Relaxed structures from a DFT study of an O vacancy in amorphous InGaZnO4 (cooled at 270 K/ps)

They can include metastable forms and reference structures, such as a clean host or a free molecule. Learned potentials proposed many of the starting structures, and made any amorphous part.

A periodic cell (Ga24In24O95Zn24, charge +2), relaxed in r2SCAN:
167
Lattice="12.8664 0 0 0 12.8664 0 0 0 12.8664" pbc="T T T"
In 7.521 0.404 0.004
Zn 2.368 5.615 0.116
O 0.563 6.311 0.061
O 3.867 6.832 0.147
O 6.664 6.811 0.475
O 9.705 6.693 0.709
Zn 9.632 10.71 0.657
O 11.676 4.277 0.866
Ga 3.358 8.762 0.867
Zn 10.668 0.529 1.127
Zn 8.985 3.026 1.108
O 3.928 10.63 1.098
O 5.13 1.153 1.166
Zn 8.024 8.059 1.15
O 8.136 11.726 1.248
Zn 3.882 12.54 1.18
O 12.482 1.404 1.443
In 3.579 2.63 1.405
Ga 0.266 3.231 1.373
O 5.274 4.008 1.44
O 2.046 4.139 1.424
In 0.277 10.013 1.511
O 2.329 0.917 1.762
O 7.867 1.596 1.758
Ga 10.639 5.526 1.794
Zn 5.265 6.3 1.929
O 1.782 8.593 1.906
O 11.052 9.935 2.1
Zn 6.236 2.376 2.307
O 4.542 8.265 2.259
O 9.285 4.437 2.499
Zn 7.884 12.663 2.884
O 10.278 0.05 2.967
O 11.331 6.719 3.013
O 8.233 8.553 2.998
In 4.971 10.228 2.976
O 0.464 11.57 3.088
In 0.77 0.93 3.21
O 3.825 5.757 3.192
Ga 2.271 4.556 3.28
O 0.553 3.284 3.358
In 10.238 8.525 3.426
Zn 11.384 11.441 3.422
O 5.915 11.99 3.43
O 6.723 6.241 3.496
In 2.81 7.678 3.628
O 3.521 3.158 3.712
Ga 7.961 4.849 3.712
O 1.34 6.067 3.703
O 6.712 3.448 3.852
Zn 5.041 4.596 4.172
Ga 6.976 7.953 4.247
O 3.218 10.048 4.25
Zn 2.044 11.426 4.216
Ga 12.579 6.521 4.371
O 8.064 0.575 4.653
O 5.743 9.207 4.67
O 2.201 0.41 4.823
In 10.126 1.021 4.832
O 12.298 1.188 4.817
O 10.732 10.32 4.879
Ga 12.469 3.235 5.036
O 0.277 8.219 4.983
Zn 3.593 1.847 5.164
O 10.574 3.044 5.166
Zn 7.151 2.205 5.255
O 10.544 7.71 5.398
O 8.463 5.058 5.502
In 6.163 12.171 5.48
O 12.283 5.122 5.579
O 3.248 7.617 5.648
O 5.48 1.264 5.757
Ga 11.764 9.107 5.85
O 5.619 4.927 6.008
O 7.577 7.677 5.999
O 7.602 10.93 6.145
In 4.11 9.451 6.162
Zn 9.469 11.051 6.167
O 0.997 2.798 6.281
In 0.805 0.703 6.445
Ga 9.514 3.851 6.444
Zn 1.602 7.891 6.532
Ga 7.067 5.945 6.641
O 12.641 11.807 6.729
O 9.852 0.059 6.827
O 8.266 2.544 6.857
Ga 9.481 7.505 6.89
O 4.589 11.433 6.888
O 3.64 2.668 6.975
Ga 4.567 4.406 7.411
Ga 12.217 5.501 7.395
O 9.401 9.319 7.492
O 12.286 9.424 7.524
In 7.259 9.464 7.48
O 2.26 9.59 7.532
Ga 1.963 3.319 7.799
O 8.463 6.274 7.845
O 0.664 6.827 7.796
O 5.372 8.834 7.797
In 5.372 1.55 7.856
O 10.667 4.174 7.874
O 2.904 4.929 7.893
Ga 0.796 10.752 7.875
Ga 8.682 1.089 7.952
O 10.938 6.803 8.005
Zn 11.357 12.551 8.024
O 1.93 12.447 8.104
O 7.072 0.272 8.248
O 12.38 1.382 8.278
O 5.873 6.016 8.317
O 0.318 4.303 8.534
Ga 3.677 11.806 8.496
O 5.57 3.439 8.679
Ga 11.807 3.029 8.896
Ga 5.193 7.573 9.073
In 12.169 8.111 9.117
O 4.502 0.402 9.288
In 1.884 5.978 9.331
Zn 9.693 10.272 9.27
Zn 1.076 0.703 9.493
O 9.447 1.58 9.545
O 2.078 2.372 9.466
Ga 6.529 4.753 9.532
In 9.671 5.721 9.486
O 3.472 7.321 9.525
O 7.727 10.194 9.51
In 2.466 9.106 9.738
O 0.671 10.329 9.712
O 10.761 11.845 9.692
O 8.232 4.261 9.78
Zn 6.867 11.942 9.762
O 3.622 10.763 10.021
O 0.925 7.638 10.332
O 10.88 9.192 10.353
O 11.462 3.123 10.681
O 5.884 8.098 10.72
O 11.321 6.208 10.758
Zn 8.518 2.722 10.926
O 8.683 7.048 10.883
O 0 0.244 10.996
In 10.82 0.814 10.964
Zn 7.697 8.826 10.966
Ga 2.29 3.092 11.143
O 1.83 4.872 11.101
O 5.644 5.229 11.099
In 12.194 10.898 11.246
In 4.806 0.83 11.314
O 6.673 1.962 11.469
O 6.305 12.194 11.539
In 12.457 4.72 11.713
Zn 2.773 11.002 11.883
O 3.898 2.756 11.993
Ga 5.383 6.865 11.965
In 10.466 7.875 11.962
O 3.064 0.024 12.128
O 2.45 9.005 12.082
Ga 0.868 7.924 12.172
O 0.95 2.686 12.407
In 5.962 3.654 12.419
Zn 8.251 5.868 12.381
O 9.542 1.498 12.54
O 8.099 4.01 12.568
O 12.289 8.986 12.6
O 8.806 9.176 12.616
O 10.871 11.942 12.601
In 1.044 0.541 12.833
O 0.91 11.286 12.835

A periodic cell (Ga24In24O95Zn24, charge +2), relaxed in HSE06:
167
Lattice="12.8664 0 0 0 12.8664 0 0 0 12.8664" pbc="T T T"
In 7.527 0.414 0.001
O 0.575 6.329 0.03
Zn 2.369 5.618 0.108
O 3.87 6.839 0.143
O 6.666 6.816 0.471
Zn 9.634 10.703 0.646
O 9.721 6.683 0.695
O 11.704 4.3 0.867
Ga 3.345 8.786 0.878
Zn 10.668 0.514 1.128
Zn 8.953 3.033 1.115
O 3.943 10.628 1.132
O 5.101 1.155 1.178
Zn 8.046 8.041 1.156
O 8.166 11.754 1.235
Zn 3.863 12.537 1.169
O 12.482 1.407 1.437
In 3.566 2.621 1.386
Ga 0.273 3.227 1.367
O 5.259 3.99 1.424
O 2.052 4.136 1.422
In 0.275 10.017 1.502
O 7.842 1.597 1.748
O 2.31 0.923 1.757
Ga 10.641 5.524 1.796
Zn 5.263 6.316 1.929
O 1.781 8.62 1.926
O 11.071 9.917 2.114
Zn 6.215 2.382 2.306
O 4.52 8.265 2.267
O 9.284 4.443 2.501
Zn 7.87 12.661 2.882
O 10.304 0.052 2.981
O 11.327 6.708 3.023
O 8.26 8.528 3.008
In 4.965 10.221 2.995
O 0.467 11.575 3.076
In 0.76 0.931 3.204
O 3.831 5.754 3.192
Ga 2.283 4.551 3.271
O 0.557 3.276 3.354
In 10.255 8.518 3.434
Zn 11.391 11.427 3.431
O 6.734 6.239 3.497
O 5.939 11.96 3.451
In 2.822 7.662 3.619
O 3.522 3.159 3.715
Ga 7.96 4.844 3.72
O 1.352 6.063 3.696
O 6.716 3.444 3.858
Zn 5.043 4.591 4.177
Zn 2.037 11.432 4.207
Ga 6.992 7.944 4.252
O 3.244 10.085 4.272
Ga 12.593 6.51 4.362
O 8.084 0.576 4.648
O 5.751 9.19 4.663
O 2.185 0.418 4.821
In 10.132 1.028 4.827
O 12.302 1.188 4.816
O 10.728 10.315 4.891
Ga 12.482 3.229 5.034
O 0.248 8.205 4.994
Zn 3.581 1.851 5.173
O 10.586 3.04 5.165
Zn 7.154 2.187 5.258
O 10.521 7.715 5.4
O 8.462 5.047 5.506
In 6.145 12.162 5.487
O 12.299 5.116 5.573
O 3.227 7.645 5.631
O 5.485 1.249 5.782
Ga 11.743 9.095 5.867
O 5.61 4.944 6.016
O 7.576 7.669 6.007
In 4.117 9.447 6.16
O 7.581 10.951 6.186
Zn 9.448 11.062 6.153
O 1.002 2.782 6.288
In 0.796 0.697 6.439
Ga 9.525 3.846 6.439
Zn 1.583 7.913 6.528
Ga 7.067 5.941 6.644
O 12.64 11.812 6.75
O 9.847 0.066 6.824
O 8.282 2.542 6.854
Ga 9.469 7.501 6.89
O 4.588 11.419 6.895
O 3.651 2.671 6.982
Ga 4.571 4.396 7.412
Ga 12.222 5.497 7.387
O 9.388 9.312 7.491
O 12.293 9.415 7.53
In 7.26 9.465 7.489
O 2.252 9.597 7.533
Ga 1.965 3.316 7.803
O 8.468 6.264 7.843
O 0.667 6.817 7.795
O 5.384 8.819 7.785
In 5.378 1.55 7.87
O 10.673 4.174 7.868
O 2.916 4.915 7.918
Ga 0.793 10.757 7.885
Ga 8.688 1.098 7.955
O 10.938 6.796 7.997
Zn 11.347 12.574 8.027
O 1.927 12.455 8.099
O 7.081 0.301 8.285
O 12.374 1.394 8.282
O 5.883 6.017 8.328
O 0.322 4.303 8.519
Ga 3.668 11.816 8.488
O 5.595 3.441 8.662
Ga 11.813 3.041 8.903
Ga 5.187 7.568 9.068
In 12.163 8.093 9.107
O 4.499 0.404 9.289
In 1.887 5.983 9.324
Zn 9.701 10.258 9.269
Zn 1.059 0.712 9.488
O 9.463 1.581 9.548
O 2.071 2.374 9.467
Ga 6.532 4.755 9.535
In 9.671 5.727 9.481
O 3.462 7.333 9.503
O 7.731 10.187 9.514
In 2.459 9.11 9.714
O 0.683 10.359 9.724
O 10.758 11.842 9.693
O 8.236 4.279 9.799
Zn 6.88 11.937 9.775
O 3.608 10.76 10.002
O 0.927 7.656 10.311
O 10.896 9.181 10.346
O 11.483 3.151 10.684
O 5.88 8.08 10.715
O 11.317 6.215 10.75
Zn 8.515 2.723 10.926
O 8.693 7.047 10.879
O 12.852 0.256 11.003
In 10.812 0.8 10.966
Zn 7.691 8.813 10.968
Ga 2.283 3.093 11.14
O 1.815 4.869 11.085
O 5.652 5.223 11.105
In 12.19 10.902 11.24
In 4.802 0.828 11.314
O 6.662 1.964 11.478
O 6.307 12.216 11.547
In 12.454 4.743 11.713
Zn 2.739 11.008 11.842
O 3.893 2.749 11.977
Ga 5.383 6.859 11.968
In 10.466 7.873 11.951
O 3.063 0.018 12.125
Ga 0.865 7.942 12.149
O 2.446 9.012 12.088
O 0.97 2.675 12.417
In 5.953 3.648 12.415
Zn 8.251 5.865 12.377
O 9.538 1.486 12.531
O 8.08 4.009 12.572
O 12.285 8.99 12.593
O 8.815 9.162 12.616
O 10.874 11.934 12.591
In 1.039 0.542 12.833
O 0.897 11.293 12.832

A periodic cell (Ga24In24O95Zn24), relaxed in r2SCAN:
167
Lattice="12.8664 0 0 0 12.8664 0 0 0 12.8664" pbc="T T T"
In 7.419 0.412 0.03
O 0.599 6.307 0.036
Zn 2.415 5.635 0.107
O 3.948 6.801 0.166
O 6.702 6.864 0.45
Zn 9.643 10.733 0.635
O 9.742 6.72 0.669
O 11.702 4.326 0.889
Ga 3.325 8.873 0.936
Zn 9.026 3.043 1.01
Zn 10.762 0.63 1.069
Zn 8.087 8.101 1.144
O 5.155 1.106 1.25
O 3.908 10.69 1.179
Zn 3.832 12.571 1.158
O 8.123 11.745 1.274
In 3.591 2.662 1.431
Ga 0.292 3.284 1.414
O 5.271 3.997 1.415
O 2.056 4.182 1.44
O 12.533 1.461 1.481
In 0.231 10.054 1.513
O 7.891 1.644 1.709
O 2.343 0.972 1.753
Ga 10.639 5.58 1.808
Zn 5.173 6.443 1.911
O 1.717 8.624 1.891
O 11.006 9.963 2.069
Zn 6.23 2.355 2.288
O 4.454 8.356 2.323
O 9.257 4.444 2.366
Zn 8.307 12.825 2.799
O 10.316 0.255 2.917
O 8.246 8.502 3.023
O 11.168 6.734 3.139
O 0.423 11.609 3.052
In 0.837 0.904 3.248
O 3.758 5.818 3.221
In 4.826 10.367 3.163
Ga 2.228 4.625 3.299
Zn 11.352 11.551 3.315
O 0.577 3.332 3.392
O 6.617 6.227 3.383
Ga 7.875 4.835 3.505
In 10.243 8.665 3.574
O 3.494 3.188 3.713
O 1.252 6.145 3.669
In 2.717 7.758 3.683
O 6.66 3.417 3.799
Zn 5.008 4.602 4.098
Ga 6.96 7.89 4.236
O 3.044 10.007 4.336
Ga 12.521 6.642 4.409
O 8.111 0.551 4.589
Zn 1.62 11.195 4.619
O 5.651 9.057 4.692
O 10.61 10.539 4.746
O 2.19 0.393 4.833
In 10.155 1.214 4.832
O 12.295 1.211 4.829
O 0.065 8.402 4.885
Zn 3.572 1.784 5.109
O 10.59 3.211 5.139
Ga 12.491 3.305 5.065
Zn 7.147 2.176 5.208
O 8.39 5.048 5.217
In 6.023 11.996 5.207
O 5.501 1.174 5.644
O 12.336 5.191 5.608
O 10.463 8.071 5.599
O 3.005 7.639 5.754
O 5.544 4.885 5.968
O 7.565 7.558 5.985
Ga 11.662 9.594 6.054
O 7.574 10.938 6.129
Zn 9.377 11.402 6.076
In 4.085 9.38 6.205
O 0.342 11.375 6.167
O 0.972 2.765 6.32
In 0.757 0.631 6.437
Ga 9.461 4.069 6.431
Ga 7.069 5.821 6.516
Zn 1.294 7.923 6.478
O 9.893 0.376 6.796
O 8.225 2.696 6.768
O 3.629 2.548 6.949
Ga 9.436 7.34 6.893
O 4.668 11.415 6.858
Ga 4.544 4.219 7.328
O 12.847 9.13 7.438
O 10.657 10.65 7.395
Ga 12.258 5.352 7.465
O 8.712 5.653 7.487
In 7.274 9.494 7.515
In 5.377 1.409 7.755
O 10.774 4.039 7.819
O 0.718 6.65 7.847
O 5.387 8.827 7.801
O 2.634 9.851 7.782
Ga 8.714 1.332 7.927
Ga 1.937 3.239 7.857
Ga 0.967 10.722 7.856
O 2.96 4.803 7.957
O 10.979 6.698 8.008
Zn 11.154 12.442 8.111
O 1.911 12.471 8.079
O 8.907 8.464 8.219
O 7.178 0.45 8.344
O 12.377 1.166 8.252
O 6.115 6.053 8.283
Ga 3.665 11.625 8.449
O 5.611 3.365 8.601
O 0.34 4.128 8.611
Ga 11.74 2.86 8.89
Ga 5.29 7.532 9.041
In 12.218 8.013 9.094
Zn 9.753 10.162 9.118
O 4.542 0.271 9.212
In 1.996 5.968 9.341
Zn 1.103 0.629 9.519
O 9.632 1.763 9.459
O 2.157 2.276 9.51
Ga 6.54 4.696 9.471
In 9.656 5.758 9.457
O 7.768 10.364 9.515
O 3.578 7.29 9.567
O 0.736 10.421 9.717
O 8.251 4.27 9.798
In 2.564 9.095 9.834
Zn 6.909 12.043 9.775
O 10.68 11.896 9.904
O 3.663 10.795 10.144
O 1.002 7.66 10.337
O 10.987 9.18 10.298
O 11.557 3.05 10.71
O 11.35 6.186 10.746
O 5.961 8.105 10.683
Zn 7.777 8.871 10.836
Zn 8.533 2.726 10.921
O 8.714 7.048 10.865
O 0.03 0.268 11.035
In 10.85 0.846 10.992
O 5.646 5.236 11.031
O 1.893 4.865 11.1
In 4.771 0.835 11.205
Ga 2.303 3.075 11.153
In 12.191 10.92 11.222
O 6.667 1.972 11.443
O 6.252 12.219 11.553
In 12.498 4.699 11.696
Ga 5.435 6.885 11.931
In 10.496 7.895 11.92
Zn 2.72 11.057 11.867
O 3.921 2.745 11.997
O 3.058 0.085 12.128
O 2.483 9.001 12.123
Ga 0.89 7.939 12.19
O 0.969 2.728 12.431
In 5.947 3.682 12.381
Zn 8.263 5.898 12.381
O 9.532 1.532 12.502
O 8.068 4.039 12.534
O 12.304 9.001 12.59
O 8.841 9.205 12.567
O 10.95 11.97 12.709
O 0.933 11.306 12.836
In 1.046 0.575 12.856

A periodic cell (Ga24In24O95Zn24), relaxed in HSE06:
167
Lattice="12.8664 0 0 0 12.8664 0 0 0 12.8664" pbc="T T T"
O 0.65 6.345 0.002
Zn 2.426 5.608 0.075
O 4.036 6.586 0.122
In 7.068 0.302 0.185
O 6.735 6.877 0.428
Zn 9.575 10.762 0.631
O 9.776 6.708 0.666
O 11.761 4.386 0.902
Zn 9.042 3.033 0.991
Ga 3.238 9.121 0.992
Zn 3.743 12.572 1.043
Zn 10.783 0.655 1.054
Zn 8.106 8.09 1.15
O 5.177 1.024 1.222
O 8.021 11.706 1.312
In 3.59 2.648 1.441
Ga 0.304 3.298 1.431
O 5.274 3.893 1.405
O 2.065 4.163 1.434
O 3.997 10.771 1.351
O 12.57 1.478 1.513
In 0.146 10.091 1.499
O 2.346 0.985 1.721
O 7.889 1.602 1.652
Ga 10.662 5.597 1.835
Zn 5.135 6.491 1.871
O 1.665 8.746 1.921
O 10.969 9.96 2.102
Zn 6.263 2.359 2.264
O 4.362 8.359 2.262
O 9.28 4.44 2.357
Zn 8.358 12.841 2.787
O 10.346 0.264 2.91
O 8.256 8.472 3.037
O 0.409 11.614 3.071
In 0.856 0.882 3.246
O 3.771 5.805 3.214
O 11.181 6.759 3.172
In 4.831 10.352 3.247
Ga 2.241 4.641 3.279
Zn 11.339 11.545 3.346
O 0.605 3.353 3.404
O 6.627 6.191 3.353
Ga 7.898 4.813 3.499
O 1.259 6.18 3.608
In 10.231 8.674 3.616
O 3.507 3.18 3.692
In 2.736 7.752 3.664
O 6.698 3.389 3.798
Zn 5.037 4.598 4.069
Ga 6.971 7.838 4.232
Ga 12.566 6.676 4.416
O 3.038 9.987 4.377
O 8.19 0.549 4.594
Zn 1.583 11.147 4.638
O 5.613 8.95 4.663
O 2.196 0.393 4.83
In 10.199 1.227 4.83
O 12.32 1.207 4.822
O 10.582 10.553 4.777
O 0.038 8.407 5.015
Zn 3.569 1.801 5.108
O 10.631 3.211 5.148
Ga 12.53 3.309 5.066
Zn 7.18 2.135 5.204
O 8.427 5.028 5.208
In 5.944 11.967 5.241
O 12.393 5.201 5.588
O 10.407 8.109 5.638
O 5.521 1.147 5.665
O 2.988 7.59 5.717
O 5.573 4.876 5.94
O 7.571 7.52 5.977
Zn 9.3 11.47 6.047
Ga 11.581 9.607 6.138
In 4.074 9.294 6.214
O 7.504 10.955 6.18
O 0.341 11.367 6.224
O 0.998 2.731 6.321
In 0.761 0.605 6.423
Ga 9.486 4.051 6.436
Ga 7.102 5.783 6.487
Zn 1.323 8.039 6.56
O 9.883 0.428 6.808
O 8.224 2.704 6.788
O 3.676 2.591 6.928
Ga 9.405 7.331 6.918
O 4.578 11.337 6.856
Ga 4.593 4.269 7.333
Ga 12.282 5.394 7.423
O 10.531 10.699 7.391
O 8.722 5.62 7.493
O 12.691 9.215 7.6
In 7.274 9.517 7.567
In 5.426 1.464 7.745
O 2.464 9.586 7.712
Ga 2.005 3.247 7.814
O 10.824 4.032 7.798
O 5.402 8.79 7.798
O 0.713 6.703 7.866
Ga 0.963 10.696 7.933
Ga 8.697 1.345 7.959
O 3.002 4.82 7.956
O 10.97 6.679 8.006
O 1.916 12.429 8.078
Zn 11.111 12.464 8.109
O 12.392 1.174 8.235
O 8.865 8.438 8.249
O 6.124 5.999 8.252
O 7.159 0.438 8.353
Ga 3.686 11.722 8.423
O 0.415 4.184 8.525
O 5.651 3.374 8.587
Ga 11.896 2.915 8.825
Ga 5.33 7.476 9.021
Zn 9.768 10.16 9.129
O 4.472 0.381 9.158
In 12.199 7.933 9.159
In 1.999 5.965 9.318
Zn 1.089 0.629 9.503
O 2.124 2.288 9.481
Ga 6.613 4.677 9.456
In 9.696 5.715 9.464
O 7.794 10.368 9.548
O 9.496 1.688 9.56
O 3.628 7.223 9.583
O 8.305 4.243 9.829
In 2.662 9.031 9.782
Zn 6.967 12.055 9.822
O 0.884 10.566 9.878
O 10.717 11.934 9.918
O 3.689 10.776 10.007
O 1.059 7.71 10.328
O 11.005 9.192 10.311
O 11.622 3.107 10.615
O 11.405 6.22 10.72
O 6.001 8.05 10.653
Zn 7.803 8.828 10.836
O 8.774 7.012 10.872
O 0.023 0.315 11.042
In 10.88 0.934 10.963
Zn 8.486 2.679 11
O 5.708 5.199 10.995
In 4.704 0.845 11.149
Ga 2.266 3.07 11.134
O 1.851 4.852 11.054
In 12.131 10.943 11.239
O 6.619 1.915 11.505
Zn 2.387 11.133 11.495
O 6.12 12.188 11.517
In 12.514 4.725 11.707
Ga 5.472 6.839 11.908
In 10.509 7.901 11.936
O 2.981 0.054 12.033
O 3.882 2.72 11.98
O 2.523 9.055 12.137
Ga 0.937 7.986 12.184
O 0.948 2.748 12.426
In 5.912 3.666 12.357
Zn 8.282 5.876 12.396
O 9.776 1.706 12.55
O 8.008 4.025 12.557
O 12.313 8.999 12.584
O 8.853 9.193 12.567
O 10.921 11.945 12.739
In 1.014 0.609 12.857
O 0.877 11.347 12.852

A periodic cell (Ga24In24O95Zn24), relaxed in r2SCAN:
167
Lattice="12.8664 0 0 0 12.8664 0 0 0 12.8664" pbc="T T T"
In 7.455 0.399 0.01
Zn 2.228 5.842 0.146
O 4.057 6.497 0.113
O 6.752 6.89 0.409
Zn 9.635 10.732 0.624
O 9.733 6.72 0.681
O 11.799 4.488 0.841
Ga 3.275 9.12 1.008
Zn 10.616 0.595 1.145
Zn 8.884 3.003 1.06
Zn 8.114 8.105 1.125
O 5.024 1.208 1.184
O 8.136 11.738 1.236
Zn 3.716 12.683 1.212
O 3.943 10.842 1.303
In 3.528 2.774 1.404
Ga 0.244 3.308 1.442
O 1.96 4.278 1.411
O 12.416 1.502 1.496
O 5.262 4.039 1.453
In 0.172 10.059 1.505
O 2.225 1.091 1.715
O 7.792 1.579 1.76
Ga 10.608 5.583 1.817
Zn 5.137 6.393 1.835
O 1.734 8.788 2.018
O 10.979 9.964 2.06
O 4.449 8.365 2.219
Zn 6.139 2.321 2.307
O 9.25 4.422 2.374
Zn 7.907 12.676 2.914
O 10.172 0.175 2.972
O 8.269 8.505 3.01
O 0.401 11.641 3.043
O 11.179 6.739 3.135
In 4.952 10.317 3.122
In 0.769 0.935 3.242
O 3.731 5.862 3.22
Ga 2.189 4.678 3.291
Zn 11.321 11.562 3.311
O 0.526 3.365 3.402
O 6.61 6.244 3.362
Ga 7.841 4.834 3.491
In 10.249 8.661 3.584
O 6.076 11.959 3.567
O 3.441 3.245 3.692
O 1.231 6.192 3.681
In 2.739 7.791 3.678
O 6.607 3.438 3.781
Zn 4.985 4.65 4.085
Ga 6.993 7.892 4.224
O 3.183 10.135 4.35
Ga 12.501 6.67 4.446
Zn 1.677 11.236 4.552
O 8.06 0.643 4.722
O 5.699 9.079 4.662
O 2.18 0.456 4.799
In 10.1 1.191 4.83
O 12.262 1.212 4.844
O 10.695 10.477 4.755
O 0.154 8.412 4.9
Zn 3.568 1.837 5.085
O 10.558 3.196 5.139
Ga 12.45 3.307 5.081
O 8.34 4.972 5.224
Zn 7.119 2.316 5.26
O 12.322 5.201 5.628
O 10.587 7.988 5.595
In 6.333 12.235 5.62
O 5.455 1.318 5.693
O 3.083 7.702 5.73
O 5.523 4.947 5.958
O 7.63 7.552 5.962
Ga 11.807 9.57 6.03
O 7.726 10.789 6.1
Zn 9.506 11.316 6.115
O 0.418 11.355 6.142
In 4.154 9.46 6.189
In 0.773 0.63 6.417
O 0.9 2.787 6.379
Ga 9.463 4.043 6.453
Ga 7.1 5.828 6.502
Zn 1.39 7.886 6.498
O 9.895 0.33 6.833
O 3.572 2.642 6.938
O 8.219 2.698 6.853
Ga 9.521 7.323 6.893
O 4.761 11.467 6.902
Ga 4.537 4.302 7.335
O 0.111 9.117 7.443
O 10.787 10.578 7.407
Ga 12.29 5.362 7.483
O 8.779 5.651 7.466
In 7.338 9.43 7.542
In 5.275 1.49 7.792
O 10.808 3.994 7.806
O 5.432 8.809 7.769
O 2.737 9.901 7.807
Ga 1.053 10.735 7.845
Ga 8.619 1.228 7.911
Ga 1.951 3.269 7.875
O 0.777 6.632 7.863
O 7.04 0.268 8.02
O 2.98 4.826 8.081
O 11.045 6.689 8.078
Zn 11.189 12.387 8.112
O 1.952 12.501 8.068
O 12.392 1.103 8.216
O 8.99 8.432 8.225
O 6.178 6.066 8.262
Ga 3.715 11.661 8.474
O 5.629 3.41 8.566
O 0.344 4.144 8.659
Ga 11.859 2.81 8.766
Ga 5.322 7.529 9.028
In 12.313 8.046 9.097
Zn 9.812 10.112 9.129
O 4.483 0.361 9.262
Ga 6.614 4.695 9.442
In 2.001 6.004 9.439
Zn 1.123 0.596 9.541
O 2.094 2.302 9.535
In 9.704 5.734 9.47
O 7.821 10.362 9.495
O 3.616 7.306 9.587
O 9.158 1.368 9.651
O 0.804 10.452 9.717
Zn 6.954 12.068 9.694
O 8.316 4.227 9.763
In 2.625 9.122 9.878
O 10.727 11.805 9.887
O 3.719 10.836 10.16
O 11.06 9.14 10.331
O 1.051 7.701 10.393
O 11.369 2.845 10.535
O 6.012 8.11 10.657
O 11.383 6.049 10.839
Zn 7.825 8.868 10.846
Zn 8.427 2.695 10.942
O 8.784 7.035 10.857
O 12.852 0.262 11.014
In 10.729 0.739 10.992
O 5.732 5.25 10.971
Ga 2.238 3.118 11.175
O 1.656 4.883 11.168
In 12.227 10.889 11.222
In 4.752 0.854 11.282
O 6.565 2.023 11.502
O 6.304 12.266 11.468
In 12.356 4.382 11.57
Zn 2.675 11.131 11.808
Ga 5.464 6.886 11.902
In 10.565 7.851 11.945
O 3.84 2.834 12.008
O 2.977 0.139 12.124
O 2.584 9.107 12.165
Ga 1.057 7.785 12.333
O 0.826 2.742 12.397
In 5.881 3.761 12.4
Zn 8.274 5.891 12.363
O 8.042 4.033 12.537
O 8.899 9.188 12.54
O 9.488 1.517 12.563
O 12.405 8.853 12.64
O 10.945 11.984 12.694
O 0.896 11.308 12.834
In 0.924 0.585 12.861
